Relaxed crystal structures

Rb2Al2Sb2O7 (P-3m1), relaxed in r2SCAN:
{"group": "P-3m1", "cell": {"a": 5.686, "c": 8.397}, "sites": [["Rb", "2d", "1/3", "2/3", 0.4072], ["Al", "2c", 0, 0, 0.2038], ["Sb", "2d", "1/3", "2/3", 0.8481], ["O", "1a", 0, 0, 0], ["O", "6i", 0.1679, 0.8321, 0.7202]]}

LiGa2SbO6 (R3), relaxed in PBE:
{"group": "R3", "cell": {"a": 5.117, "c": 13.857}, "sites": [["Sb", "3a", 0, 0, 0], ["Ga", "3a", 0, 0, 0.5051], ["Li", "3a", 0, 0, 0.2825], ["Ga", "3a", 0, 0, 0.7956], ["O", "9b", 0.0228, 0.3512, 0.071], ["O", "9b", 0.6374, 0.9534, 0.5665]]}

LiGa2SbO6 (R3), relaxed in r2SCAN:
{"group": "R3", "cell": {"a": 5.065, "c": 13.604}, "sites": [["Sb", "3a", 0, 0, 0], ["Ga", "3a", 0, 0, 0.5057], ["Ga", "3a", 0, 0, 0.2997], ["Li", "3a", 0, 0, 0.7838], ["O", "9b", 0.0486, 0.3607, 0.0686], ["O", "9b", 0.6491, 0.9781, 0.5732]]}

CdSb2O6 (P-31m), relaxed in PBE:
{"group": "P-31m", "cell": {"a": 5.327, "c": 4.92}, "sites": [["Cd", "1a", 0, 0, 0], ["Sb", "2d", "1/3", "2/3", 0.5], ["O", "6k", 0.3662, 0, 0.2765]]}

MgSb2O6 (P-31m), relaxed in PBE:
{"group": "P-31m", "cell": {"a": 5.237, "c": 4.618}, "sites": [["Mg", "1a", 0, 0, 0], ["Sb", "2d", "1/3", "2/3", 0.5], ["O", "6k", 0.3513, 0, 0.2648]]}

MgSbAsO6 (P312), relaxed in PBE:
{"group": "P312", "cell": {"a": 5.042, "c": 4.626}, "sites": [["Mg", "1a", 0, 0, 0], ["Sb", "1d", "1/3", "2/3", 0.5], ["As", "1f", "2/3", "1/3", 0.5], ["O", "6l", 0.3674, 0.0202, 0.2715]]}
